Relaxed point defects in SrScCuS3 (Cmcm)

Each is one defect in a periodic cell, named by the atoms that it adds and removes. Nearby atoms may have rearranged, and its site needn't be the most stable one. Unless it was free, the lattice is the bulk crystal's, which may come from another functional.

One S vacancy (Cu10S29Sc10Sr10, charge +2), loosely relaxed in r2SCAN:
59
Lattice="0 0 9.7445 -9.5681 -6.4526 0 9.5681 -6.4526 0" pbc="T T T"
Sc -1.97 -6.47 0.058
Sc 1.969 -6.469 0.054
S -1.918 -11.222 0.537
S 1.922 -11.226 0.537
S -3.819 -4.765 0.56
S 0.001 -4.804 0.554
S 3.823 -4.77 0.557
Sr 0.001 -9.708 2.234
Sr -3.818 -9.635 2.391
Sr 3.818 -9.636 2.391
S -5.747 -7.367 2.438
S 5.748 -7.367 2.436
Cu -3.824 -6.059 2.43
Cu 0 -6.102 2.441
Cu 3.824 -6.06 2.429
Cu -7.653 -6.049 2.444
Cu 7.654 -6.047 2.443
Sr -1.903 -3.17 2.37
Sr 1.906 -3.169 2.362
S 0 -0.913 2.42
S -1.909 -7.399 2.505
S 1.908 -7.4 2.504
S 1.883 -11.15 4.295
S -1.883 -11.15 4.295
S -3.905 -4.676 4.27
S 3.9 -4.677 4.269
S 0.001 -4.851 4.353
Sc 0.002 -12.879 4.847
Sc -2.141 -6.259 4.824
Sc 2.141 -6.258 4.821
Sc -5.812 -6.467 4.866
Sc 5.812 -6.465 4.865
S -3.761 -8.151 5.426
S 3.764 -8.15 5.426
S -1.909 -1.709 5.416
S 1.913 -1.714 5.422
Sr -0.008 -3.24 7.244
S 0 -11.986 7.293
Cu -7.655 -6.856 7.298
Cu -3.827 -6.877 7.308
Cu 3.827 -6.876 7.309
Cu 7.655 -6.857 7.298
S -5.722 -5.564 7.298
S -1.931 -5.554 7.276
S 1.93 -5.552 7.276
S 5.723 -5.563 7.297
Sr -3.822 -3.244 7.296
Sr 3.836 -3.246 7.3
Sr -1.978 -9.805 7.478
Sr 1.974 -9.804 7.483
Cu 0 -6.543 7.661
S -0.002 -8.21 9.108
S -3.84 -8.173 9.197
S 3.842 -8.174 9.195
S -1.911 -1.737 9.163
S 1.91 -1.736 9.161
Sc -5.749 -6.478 9.739
Sc 5.755 -6.478 9.738
Sc -0.002 -0.05 9.714

One Sr vacancy (Cu10S30Sc10Sr9, charge -2), relaxed in r2SCAN:
59
Lattice="0 0 9.7445 -9.5681 -6.4526 0 9.5681 -6.4526 0" pbc="T T T"
Sc -0.002 -12.878 0.025
Sc -5.751 -6.452 0.006
Sc -1.894 -6.454 0.013
Sc 1.891 -6.453 0.015
Sc 5.75 -6.451 0.006
S -1.939 -11.261 0.53
S 1.936 -11.261 0.529
S -3.856 -4.738 0.558
S -0.001 -4.708 0.565
S 3.855 -4.74 0.562
Sr -3.628 -9.643 2.434
Sr 3.63 -9.643 2.431
S -5.713 -7.413 2.432
S 5.712 -7.411 2.43
S -1.882 -7.332 2.431
S 1.878 -7.339 2.431
Cu -7.667 -6.065 2.432
Cu -3.808 -6.059 2.431
Cu 3.799 -6.063 2.432
Cu 7.666 -6.064 2.432
Cu -0.001 -6.025 2.438
Sr -1.959 -3.206 2.428
Sr 1.954 -3.207 2.43
S -0.002 -0.962 2.434
S -1.935 -11.261 4.332
S 1.933 -11.259 4.332
S -3.855 -4.736 4.301
S -0.001 -4.701 4.305
S 3.848 -4.738 4.302
Sc -0.001 -12.875 4.838
Sc -1.892 -6.451 4.848
Sc 1.891 -6.455 4.848
Sc -5.752 -6.448 4.857
Sc 5.75 -6.449 4.856
S -3.804 -8.157 5.438
S 3.804 -8.156 5.441
S -1.918 -1.726 5.433
S 1.921 -1.728 5.437
S 0.001 -8.121 5.464
S 0 -11.989 7.303
Sr -1.901 -9.701 7.3
Sr 1.896 -9.7 7.303
Cu -7.652 -6.854 7.303
Cu 7.652 -6.855 7.303
Cu -3.814 -6.824 7.304
Cu 0 -6.794 7.306
Cu 3.812 -6.825 7.306
S -5.743 -5.534 7.303
S -1.928 -5.483 7.303
S 1.926 -5.481 7.301
S 5.741 -5.536 7.305
Sr -3.843 -3.251 7.302
Sr 3.851 -3.253 7.301
Sr -0.008 -3.247 7.306
S -0.003 -8.123 9.144
S -3.806 -8.159 9.166
S 3.802 -8.16 9.169
S -1.926 -1.727 9.17
S 1.92 -1.728 9.167

One Cu vacancy (Cu9S30Sc10Sr10, charge -1), loosely relaxed in r2SCAN:
59
Lattice="0 0 9.7445 -9.5681 -6.4526 0 9.5681 -6.4526 0" pbc="T T T"
Sc 0.001 -12.901 0.002
Sc -5.742 -6.454 0.003
Sc 5.747 -6.454 0.004
Sc -1.868 -6.428 0.048
Sc 1.871 -6.426 0.048
S -0.002 -4.726 0.526
S -1.906 -11.191 0.575
S 1.909 -11.193 0.573
S -3.837 -4.747 0.571
S 3.845 -4.748 0.573
Sr -3.824 -9.627 2.438
Sr 0.002 -9.577 2.435
Sr 3.827 -9.628 2.435
S -5.77 -7.403 2.435
S -1.944 -7.383 2.435
S 1.949 -7.387 2.434
S 5.773 -7.404 2.436
Cu -7.667 -6.066 2.437
Cu -3.845 -6.09 2.435
Cu 3.846 -6.091 2.437
Cu 7.667 -6.066 2.436
Sr -1.871 -3.28 2.438
Sr 1.872 -3.285 2.438
S 0 -0.946 2.436
S -1.907 -11.191 4.298
S 1.907 -11.191 4.3
S -3.841 -4.747 4.299
S -0.001 -4.722 4.346
S 3.845 -4.746 4.301
Sc -1.867 -6.426 4.826
Sc 1.871 -6.427 4.824
Sc 0.002 -12.902 4.869
Sc -5.742 -6.453 4.868
Sc 5.747 -6.456 4.869
S -3.822 -8.152 5.434
S 0.002 -8.167 5.436
S 3.827 -8.153 5.439
S -1.907 -1.697 5.443
S 1.914 -1.699 5.447
S 0.001 -11.96 7.308
Sr -1.911 -9.691 7.309
Sr 1.911 -9.691 7.31
Cu -7.658 -6.826 7.308
Cu -3.837 -6.837 7.308
Cu 0.002 -6.843 7.308
Cu 3.838 -6.836 7.309
Cu 7.66 -6.828 7.308
S -5.74 -5.51 7.307
S -1.921 -5.542 7.31
S 1.923 -5.539 7.309
S 5.742 -5.511 7.309
Sr -3.807 -3.251 7.309
Sr -0.008 -3.307 7.308
Sr 3.822 -3.253 7.308
S -3.825 -8.152 9.182
S -0.001 -8.165 9.182
S 3.825 -8.152 9.182
S -1.91 -1.696 9.174
S 1.911 -1.698 9.17

One Sc vacancy (Cu10S30Sc9Sr10, charge -3), loosely relaxed in r2SCAN:
59
Lattice="0 0 9.7445 -9.5681 -6.4526 0 9.5681 -6.4526 0" pbc="T T T"
S -2.118 -11.107 0.575
S 2.122 -11.107 0.577
S -3.77 -4.774 0.586
S 3.776 -4.777 0.58
S 0.002 -4.745 0.572
Sr 0.002 -9.828 2.161
S -5.718 -7.378 2.449
S -1.876 -7.432 2.438
S 1.877 -7.433 2.436
S 5.719 -7.378 2.446
Cu -7.656 -6.071 2.368
Cu -3.773 -6.102 2.437
Cu 0 -6.071 2.436
Cu 3.773 -6.102 2.435
Cu 7.656 -6.071 2.369
Sr -1.888 -3.107 2.37
Sr 1.89 -3.106 2.363
Sr -3.853 -9.669 2.453
Sr 3.852 -9.67 2.461
S 0.001 -0.896 2.46
S -1.936 -11.192 4.272
S 1.937 -11.196 4.275
S -3.8 -4.76 4.291
S 3.799 -4.758 4.287
S 0 -4.74 4.277
Sc -5.768 -6.457 4.871
Sc -1.884 -6.453 4.87
Sc 5.77 -6.451 4.866
Sc 1.887 -6.45 4.868
Sc 0.001 0.001 4.869
S 0.003 -8.159 5.456
S -3.794 -8.148 5.454
S 3.799 -8.147 5.451
S -1.932 -1.711 5.456
S 1.936 -1.713 5.46
S 0.002 -12.012 7.277
Cu -3.772 -6.802 7.304
Cu 0.001 -6.834 7.303
Cu 3.776 -6.801 7.302
S -5.717 -5.523 7.291
S -1.875 -5.472 7.302
S 1.878 -5.473 7.3
S 5.721 -5.523 7.286
Sr -3.841 -3.232 7.274
Sr 3.848 -3.236 7.283
Sr -1.873 -9.799 7.373
Sr 1.874 -9.795 7.368
Cu -7.652 -6.833 7.361
Cu 7.657 -6.834 7.361
Sr 0 -3.077 7.574
S 3.772 -8.132 9.149
S 0 -8.155 9.169
S -3.774 -8.13 9.154
S -2.118 -1.797 9.153
S 2.117 -1.793 9.161
Sc -5.793 -6.451 9.741
Sc -1.928 -6.452 9.742
Sc 1.929 -6.453 9.74
Sc 5.797 -6.455 9.738

One Sc vacancy (Cu10S30Sc9Sr10, charge -2, atomic moments summing to 0.8 μB), loosely relaxed in r2SCAN:
59
Lattice="0 0 9.7445 -9.5681 -6.4526 0 9.5681 -6.4526 0" pbc="T T T"
S -2.111 -11.115 0.58
S 2.113 -11.111 0.595
S -3.773 -4.763 0.591
S 3.785 -4.774 0.581
S 0.005 -4.747 0.571
Sr -0.002 -9.79 2.171
Cu 7.694 -6.08 2.349
Sr -3.847 -9.663 2.447
S -1.886 -7.421 2.438
S 1.888 -7.421 2.434
S 5.74 -7.385 2.44
Cu -7.684 -6.072 2.369
Cu -3.797 -6.104 2.437
Cu 0 -6.075 2.437
Cu 3.8 -6.108 2.435
Sr -1.89 -3.14 2.372
Sr 1.896 -3.146 2.375
S 0.006 -0.899 2.447
Sr 3.853 -9.661 2.465
S -5.735 -7.381 2.458
S -1.929 -11.205 4.255
S 1.928 -11.199 4.276
S -3.806 -4.757 4.294
S 3.805 -4.755 4.285
S -0.002 -4.738 4.28
Sc -9.566 -6.452 4.867
Sc -5.756 -6.457 4.877
Sc -1.886 -6.454 4.871
Sc 1.887 -6.45 4.866
Sc 5.758 -6.449 4.86
S 3.808 -8.147 5.446
S 0.003 -8.164 5.458
S -3.802 -8.148 5.453
S -1.924 -1.704 5.454
S 1.931 -1.702 5.481
S -0.004 -12.005 7.287
Cu -3.797 -6.797 7.305
Cu 0.002 -6.829 7.303
Cu 3.799 -6.799 7.303
S -5.737 -5.519 7.296
S -1.886 -5.485 7.303
S 1.888 -5.482 7.299
S 5.737 -5.522 7.277
Sr -3.842 -3.243 7.272
Sr 3.853 -3.24 7.29
Sr -1.893 -9.759 7.359
Sr 1.888 -9.765 7.362
Cu -7.692 -6.824 7.384
Cu 7.686 -6.832 7.361
Sr -0.003 -3.114 7.564
S 3.775 -8.143 9.146
S -2.11 -1.789 9.138
S -0.003 -8.158 9.166
S -3.782 -8.132 9.157
S 2.111 -1.789 9.153
Sc -5.781 -6.453 9.743
Sc -1.928 -6.45 9.742
Sc 1.93 -6.454 9.74
Sc 5.784 -6.451 9.738

One interstitial S atom (Cu10S31Sc10Sr10, charge -2), loosely relaxed in r2SCAN:
61
Lattice="0 0 9.7445 -9.5681 -6.4526 0 9.5681 -6.4526 0" pbc="T T T"
Sc 1.921 -6.609 0.035
Sc 5.727 -6.613 0.039
Sc -5.737 -6.694 0.062
S -3.793 -4.75 0.549
S 3.84 -2.648 0.478
S -2.041 -11.196 0.59
S 1.875 -11.206 0.551
S 0.12 -4.741 0.591
S 3.827 -5.289 0.651
Sr -0.063 -9.686 2.36
Sr 3.826 -9.748 2.358
S -1.883 -7.346 2.433
Cu 0.073 -6.079 2.436
Cu 7.578 -6.081 2.435
Sr -1.86 -3.234 2.369
S -0.035 -0.895 2.438
Sr -3.868 -9.571 2.537
S 1.878 -7.523 2.508
S 5.771 -7.522 2.509
Cu -7.744 -5.997 2.454
Cu -3.744 -5.997 2.45
Sr 1.952 -3.116 2.519
S -5.744 -7.116 2.638
Cu 3.824 -6.284 2.622
S -1.957 -11.191 4.293
S 1.852 -11.105 4.331
S 3.823 -4.77 4.323
S -3.774 -4.653 4.329
S 0.036 -4.737 4.292
Sc -0.024 -12.852 4.863
Sc 1.913 -6.467 4.909
Sc 5.732 -6.471 4.914
Sc -1.895 -6.403 4.857
Sc -5.745 -6.315 4.951
S -3.833 -8.096 5.411
S -1.898 -1.675 5.449
S 1.919 -1.647 5.417
S 3.824 -8.178 5.457
S -0.02 -8.127 5.451
Sr -1.94 -9.67 7.205
Cu -7.719 -6.683 7.195
Cu -3.764 -6.675 7.185
Sr 0.009 -3.215 7.209
S -0.081 -11.869 7.264
Sr 1.897 -9.71 7.3
Cu 3.826 -6.866 7.32
Cu 0.013 -6.804 7.316
Cu 7.636 -6.812 7.32
S 1.94 -5.519 7.335
S 5.712 -5.522 7.337
S -1.837 -5.409 7.26
Sr -3.813 -3.257 7.302
S -5.745 -5.496 7.387
Sr 3.832 -3.167 7.386
S -3.457 -7.989 8.958
S 1.545 -1.545 8.969
S 3.825 -8.324 9.114
S 0.004 -8.204 9.137
S -1.926 -1.751 9.145
Sc -0.079 -12.825 9.72
Sc -1.839 -6.369 9.711

One interstitial Sr atom (Cu10S30Sc10Sr11, charge +2), loosely relaxed in r2SCAN:
61
Lattice="0 0 9.7445 -9.5681 -6.4526 0 9.5681 -6.4526 0" pbc="T T T"
S -0.088 -4.818 0.456
S 3.927 -4.827 0.458
S -1.917 -11.172 0.575
S 1.919 -11.121 0.574
S -3.821 -4.719 0.571
Sr 1.934 -3.028 0.972
Sr -3.812 -9.643 2.404
Sr 0 -9.582 2.398
Sr 3.83 -9.582 2.4
S -5.818 -7.454 2.399
S -1.931 -7.344 2.401
S 1.914 -7.326 2.403
S 5.762 -7.35 2.404
Cu -7.654 -6.051 2.403
Cu -3.895 -6.09 2.408
Cu 7.723 -6.089 2.412
Cu 0.021 -5.998 2.41
Cu 3.812 -6.005 2.414
Sr -1.928 -3.191 2.394
S 0.078 -1.002 2.401
Sr 1.895 -3.023 3.822
S -1.921 -11.162 4.235
S 1.912 -11.117 4.23
S -3.822 -4.71 4.233
S -0.097 -4.814 4.355
S 3.913 -4.807 4.351
Sc -0.028 -12.733 4.855
Sc 1.912 -6.557 4.871
Sc -1.985 -6.484 4.853
Sc 5.81 -6.485 4.852
Sc -5.714 -6.282 4.852
S -3.908 -8.121 5.404
S -0.029 -8.148 5.413
S 3.855 -8.148 5.41
S -1.828 -1.669 5.407
S 1.919 -1.354 5.744
S -0.099 -11.756 7.274
Sr -1.972 -9.604 7.273
Sr 1.913 -9.583 7.269
Cu -3.887 -6.804 7.277
Cu -0.008 -6.805 7.286
Cu 3.838 -6.808 7.284
Cu 7.716 -6.806 7.279
Cu -7.655 -6.234 7.289
S -1.952 -5.532 7.276
S 1.916 -5.5 7.275
S 5.78 -5.534 7.273
S -5.642 -5.302 7.273
Sr -0.06 -3.269 7.276
Sr 3.891 -3.269 7.261
Sr -3.768 -3.151 7.267
S 1.907 -1.365 8.812
S -0.029 -8.156 9.142
S 3.857 -8.159 9.14
S -3.913 -8.128 9.141
S -1.828 -1.676 9.143
Sc -0.024 -12.739 9.695
Sc 1.917 -6.566 9.678
Sc -1.984 -6.488 9.696
Sc 5.816 -6.49 9.698
Sc -5.713 -6.285 9.69

One interstitial Cu atom (Cu11S30Sc10Sr10, charge +1), relaxed in r2SCAN:
61
Lattice="0 0 9.7445 -9.5681 -6.4526 0 9.5681 -6.4526 0" pbc="T T T"
Sc -1.931 -6.464 0.009
Sc 5.758 -6.466 0.008
Sc 1.913 -6.625 0.097
S 1.914 -11.223 0.545
S -1.922 -11.197 0.562
S -3.816 -4.743 0.562
S 0.016 -4.745 0.639
S 3.814 -4.746 0.635
Sr -0.003 -9.661 2.42
Sr 3.832 -9.661 2.421
Sr -3.825 -9.623 2.435
S -5.734 -7.365 2.426
S 5.73 -7.364 2.449
Cu -7.656 -6.055 2.43
Cu -3.822 -6.047 2.441
Cu 7.649 -6.05 2.44
Sr -1.921 -3.171 2.44
S -0.007 -0.914 2.424
S -1.901 -7.361 2.451
S 1.914 -7.413 2.527
Cu 0.032 -6.075 2.489
Cu 3.797 -6.075 2.486
Sr 1.917 -3.145 2.703
S -1.927 -11.167 4.301
S 1.912 -11.175 4.298
S -3.815 -4.716 4.305
S -0.005 -4.744 4.353
S 3.83 -4.749 4.354
Sc -0.024 -12.851 4.843
Sc -5.718 -6.399 4.843
Sc 1.913 -6.46 4.949
Sc -1.91 -6.443 4.896
Sc 5.739 -6.444 4.894
S -3.797 -8.13 5.408
S -1.941 -1.677 5.407
S 1.913 -1.663 5.409
S 0.01 -8.131 5.504
S 3.819 -8.13 5.503
Sr -0.073 -3.214 7.089
Sr 3.897 -3.213 7.091
S -0.006 -11.99 7.299
Sr -1.906 -9.717 7.32
Sr 1.91 -9.737 7.314
Cu -7.655 -6.837 7.286
Cu -3.812 -6.842 7.304
Cu 7.637 -6.841 7.304
S -5.736 -5.536 7.299
S -1.91 -5.52 7.334
S 5.735 -5.518 7.332
Sr -3.832 -3.263 7.319
Cu 0.021 -6.818 7.377
Cu 3.803 -6.816 7.374
S 1.912 -5.464 7.436
S 1.912 -1.715 9.142
S -3.824 -8.169 9.167
S -0.01 -8.194 9.212
S 3.834 -8.195 9.207
S -1.916 -1.716 9.167
Cu 1.913 -3.934 9.386
Sc -5.707 -6.448 9.738
Sc 9.534 -6.448 9.738

One interstitial Sc atom (Cu10S30Sc11Sr10, charge +3), relaxed in r2SCAN:
61
Lattice="0 0 9.7445 -9.5681 -6.4526 0 9.5681 -6.4526 0" pbc="T T T"
Sc -0.11 -12.812 0.01
Sc 1.851 -6.529 0.015
Sc 5.799 -6.531 0.016
Sc -1.808 -6.361 0.009
Sc -5.75 -8.961 0.355
S -1.961 -11.162 0.617
S 1.869 -11.111 0.561
S -3.787 -4.661 0.559
S 0.046 -4.707 0.614
S 3.826 -4.834 0.725
S -5.742 -7.434 2.265
S -1.931 -7.367 2.398
Cu -7.655 -6.059 2.368
Cu -3.829 -6.057 2.371
S 0.015 -0.916 2.401
Sr -0.004 -9.62 2.465
Sr 3.826 -9.585 2.495
S 1.882 -7.382 2.469
S 5.77 -7.384 2.47
Cu 3.826 -6.195 2.537
Cu -0.023 -6.052 2.459
Cu 7.676 -6.054 2.464
Sr -1.912 -3.169 2.465
Sr -3.687 -9.719 2.86
Sr 1.773 -3.262 2.875
S 1.923 -11.218 4.244
S -3.843 -4.765 4.244
S 3.826 -4.828 4.333
S -1.872 -11.252 4.386
S -0.05 -4.8 4.382
Sc -5.743 -6.383 4.811
Sc -1.922 -6.456 4.855
Sc 1.881 -6.544 4.937
Sc 5.77 -6.545 4.938
Sc 0.002 -0.004 4.856
S -0.031 -8.186 5.449
S -3.84 -8.125 5.4
S 1.924 -1.668 5.4
S 3.826 -8.187 5.485
S -1.885 -1.739 5.453
Sr 3.817 -3.38 6.807
Cu -7.627 -6.743 7.211
Cu -3.86 -6.743 7.21
S -5.744 -5.44 7.203
S 0 -11.981 7.307
Sr -1.899 -9.744 7.293
Sr 1.881 -9.667 7.314
Cu -0.009 -6.857 7.312
Cu 7.659 -6.858 7.313
S -1.919 -5.527 7.308
Sr -0.004 -3.292 7.291
Sr -3.805 -3.216 7.316
Cu 3.826 -6.852 7.363
S 1.91 -5.55 7.352
S 5.741 -5.546 7.352
S -3.839 -8.087 9.031
S 1.911 -1.629 9.034
S -0.035 -8.158 9.191
S 3.824 -8.16 9.229
S -1.884 -1.707 9.191
Sc -5.744 -6.002 9.622

One interstitial Sc atom (Cu10S30Sc11Sr10, charge +2, atomic moments summing to 0.7 μB), relaxed in r2SCAN:
61
Lattice="0 0 9.7445 -9.5681 -6.4526 0 9.5681 -6.4526 0" pbc="T T T"
Sc -0.07 -12.814 0.005
Sc 1.85 -6.508 0.026
Sc 5.802 -6.51 0.026
Sc -1.848 -6.362 0.002
Sc -5.751 -8.927 0.346
S -1.957 -11.16 0.62
S 1.843 -11.101 0.561
S -3.763 -4.65 0.558
S 0.04 -4.705 0.617
S 3.826 -4.83 0.721
S -5.742 -7.446 2.319
Sr -0.005 -9.629 2.444
Sr 3.825 -9.61 2.441
S -1.929 -7.377 2.401
Cu -7.66 -6.057 2.364
Cu -3.825 -6.055 2.364
Sr -1.912 -3.179 2.442
S 0.013 -0.928 2.405
S 1.882 -7.387 2.475
S 5.769 -7.39 2.477
Cu 3.826 -6.19 2.536
Cu -0.027 -6.058 2.457
Cu 7.679 -6.061 2.46
Sr -3.698 -9.711 2.859
Sr 1.784 -3.254 2.872
S 1.916 -11.214 4.239
S -3.837 -4.761 4.239
S 3.826 -4.828 4.34
S -1.876 -11.252 4.378
S -0.046 -4.8 4.376
Sc -1.925 -6.455 4.85
Sc -5.743 -6.394 4.793
Sc -9.562 -6.454 4.851
Sc 1.881 -6.545 4.94
Sc 5.771 -6.548 4.94
S -3.825 -8.132 5.403
S 1.91 -1.677 5.404
S -0.024 -8.189 5.458
S 3.826 -8.188 5.493
S -1.891 -1.742 5.461
Sr 3.822 -3.366 6.815
Cu -7.63 -6.737 7.209
Cu -3.853 -6.739 7.21
S -5.743 -5.442 7.181
S -0.004 -11.968 7.296
Sr -1.896 -9.735 7.3
Cu -0.008 -6.848 7.313
Cu 7.658 -6.85 7.313
S -1.914 -5.515 7.297
S 1.911 -5.54 7.349
S 5.742 -5.539 7.349
Sr -0.009 -3.282 7.303
Sr 1.898 -9.68 7.352
Cu 3.826 -6.846 7.365
Sr -3.82 -3.228 7.355
S -3.79 -8.099 9.02
S 1.862 -1.633 9.026
S -0.028 -8.149 9.19
S 3.823 -8.148 9.234
S -1.892 -1.699 9.19
Sc -5.747 -6.093 9.634

S in place of one Sr atom (Cu10S31Sc10Sr9, charge -2), loosely relaxed in r2SCAN:
60
Lattice="0 0 9.7445 -9.5681 -6.4526 0 9.5681 -6.4526 0" pbc="T T T"
Sc -1.916 -6.448 0.003
Sc -0.006 -0.011 0.017
S 1.957 -11.4 0.485
S -1.949 -11.282 0.52
S -3.873 -4.748 0.542
S -0.042 -4.66 0.512
S 3.819 -4.77 0.577
Sr 3.701 -9.718 2.435
Sr -3.58 -9.632 2.435
S -5.684 -7.459 2.432
S 5.71 -7.432 2.429
S -1.895 -7.275 2.433
S 1.76 -7.156 2.418
Cu -7.658 -6.129 2.434
Cu 3.901 -6.082 2.435
Cu 7.669 -6.064 2.431
Cu -3.827 -6.045 2.432
Cu -0.122 -5.86 2.431
Sr -1.98 -3.204 2.431
Sr 1.952 -3.204 2.434
S -0.022 -0.984 2.43
S 1.007 -9.046 2.459
S -1.948 -11.284 4.342
S -3.873 -4.751 4.323
S 3.821 -4.769 4.289
S -0.043 -4.66 4.348
S 1.957 -11.403 4.382
Sc -0.003 -0.014 4.845
Sc -5.741 -6.527 4.869
Sc 5.736 -6.472 4.863
Sc -1.912 -6.447 4.861
Sc 1.848 -6.421 4.912
S -3.782 -8.206 5.444
S 3.747 -8.157 5.438
S -1.958 -1.744 5.445
S -0.023 -8.098 5.494
S 1.902 -1.782 5.46
S -0.018 -12.021 7.304
Sr -1.916 -9.73 7.308
Sr 1.881 -9.741 7.305
Cu -7.659 -6.876 7.308
Cu -3.814 -6.862 7.306
Cu 7.613 -6.86 7.304
Cu -0.03 -6.772 7.308
Cu 3.765 -6.834 7.306
S -5.743 -5.57 7.304
S -1.962 -5.482 7.306
S 5.702 -5.544 7.303
S 1.899 -5.448 7.295
Sr -3.884 -3.263 7.299
Sr -0.056 -3.233 7.304
Sr 3.85 -3.241 7.306
S -0.021 -8.097 9.122
S -3.786 -8.208 9.165
S 3.747 -8.16 9.171
S 1.9 -1.78 9.156
S -1.965 -1.745 9.161
Sc -5.74 -6.523 9.742
Sc 5.736 -6.472 9.741
Sc 1.851 -6.409 9.677

S in place of one Sr atom (Cu10S31Sc10Sr9, charge -4), loosely relaxed in r2SCAN:
60
Lattice="0 0 9.7445 -9.5681 -6.4526 0 9.5681 -6.4526 0" pbc="T T T"
Sc -5.687 -6.521 0.009
Sc 5.689 -6.521 0.011
Sc 0 -0.119 0.008
S -1.951 -11.471 0.435
S 1.95 -11.471 0.432
S -3.912 -4.706 0.467
S 3.914 -4.702 0.474
S -0.001 -4.584 0.474
Sr -2.821 -9.552 2.431
S -0.004 -9.618 2.433
Sr 2.817 -9.558 2.429
S -5.626 -7.464 2.429
S 5.626 -7.465 2.433
S -1.925 -6.904 2.434
S 1.926 -6.902 2.432
Cu -7.668 -6.17 2.432
Cu 7.664 -6.17 2.433
Cu -3.995 -5.853 2.431
Cu 3.998 -5.853 2.434
Cu -0.001 -5.749 2.433
Sr -2.07 -3.234 2.43
Sr 2.069 -3.235 2.438
S 0 -1.074 2.429
S -1.952 -11.468 4.431
S 1.954 -11.471 4.429
S -3.912 -4.702 4.391
S 3.912 -4.708 4.397
S -0.003 -4.585 4.391
Sc -5.686 -6.523 4.853
Sc 5.689 -6.522 4.853
Sc -1.883 -6.351 4.878
Sc 1.883 -6.351 4.876
Sc 0 -0.118 4.851
S -3.697 -8.179 5.447
S 3.702 -8.181 5.447
S 0.001 -8.061 5.461
S -1.962 -1.819 5.464
S 1.968 -1.819 5.463
S 0 -12.079 7.303
Sr -1.875 -9.75 7.303
Sr 1.873 -9.75 7.307
Cu -7.632 -6.909 7.306
Cu 7.635 -6.909 7.305
Cu -3.747 -6.844 7.308
Cu -0.001 -6.762 7.307
Cu 3.747 -6.844 7.307
S -5.72 -5.603 7.302
S 5.721 -5.605 7.306
S -1.923 -5.428 7.304
S 1.922 -5.429 7.303
Sr -3.91 -3.271 7.3
Sr 3.917 -3.271 7.304
Sr -0.004 -3.235 7.302
S 0 -8.064 9.15
S -1.969 -1.82 9.147
S 1.962 -1.823 9.144
S -3.703 -8.186 9.164
S 3.701 -8.18 9.166
Sc -1.884 -6.352 9.734
Sc 1.883 -6.351 9.731

S in place of one Sr atom (Cu10S31Sc10Sr9, charge -1, atomic moments summing to 0.7 μB), loosely relaxed in r2SCAN:
60
Lattice="0 0 9.7445 -9.5681 -6.4526 0 9.5681 -6.4526 0" pbc="T T T"
Sc -1.926 -6.453 0.009
Sc 9.542 -6.454 0.013
S -1.962 -11.273 0.519
S 1.942 -11.334 0.483
S -3.858 -4.76 0.536
S -0.025 -4.684 0.525
S 3.799 -4.783 0.59
Sr 3.794 -9.739 2.429
Sr -3.609 -9.63 2.435
S 1.007 -9.132 2.437
S -5.71 -7.419 2.432
S 5.72 -7.427 2.43
S -1.889 -7.291 2.432
S 1.757 -7.237 2.43
Cu 3.874 -6.111 2.433
Cu -7.669 -6.036 2.432
Cu -3.816 -6.05 2.433
Cu 7.668 -6.049 2.432
Cu -0.081 -5.896 2.433
Sr -1.968 -3.199 2.43
Sr 1.955 -3.182 2.432
S -0.009 -0.951 2.43
S -1.962 -11.274 4.345
S -3.861 -4.76 4.328
S 3.798 -4.781 4.273
S -0.026 -4.68 4.339
S 1.94 -11.335 4.383
Sc 9.542 -6.455 4.849
Sc -5.747 -6.51 4.87
Sc -1.923 -6.453 4.855
Sc 5.73 -6.475 4.865
Sc 1.855 -6.415 4.95
S -3.802 -8.2 5.438
S 3.747 -8.167 5.443
S 1.905 -1.765 5.448
S -1.954 -1.738 5.441
S -0.009 -8.111 5.476
S -0.019 -12.026 7.304
Sr 1.864 -9.751 7.304
Sr -1.91 -9.745 7.308
Cu -7.656 -6.875 7.307
Cu -3.819 -6.868 7.305
Cu 7.609 -6.858 7.304
Cu -0.016 -6.786 7.307
Cu 3.763 -6.841 7.307
S -5.741 -5.563 7.304
S -1.949 -5.503 7.304
S 5.692 -5.545 7.303
S 1.903 -5.446 7.305
Sr -3.864 -3.27 7.301
Sr -0.054 -3.221 7.304
Sr 3.841 -3.23 7.305
S -0.01 -8.113 9.134
S -3.805 -8.2 9.17
S 3.746 -8.169 9.168
S 1.904 -1.767 9.167
S -1.956 -1.739 9.165
Sc -5.744 -6.51 9.739
Sc 5.732 -6.474 9.74
Sc 1.858 -6.416 9.658
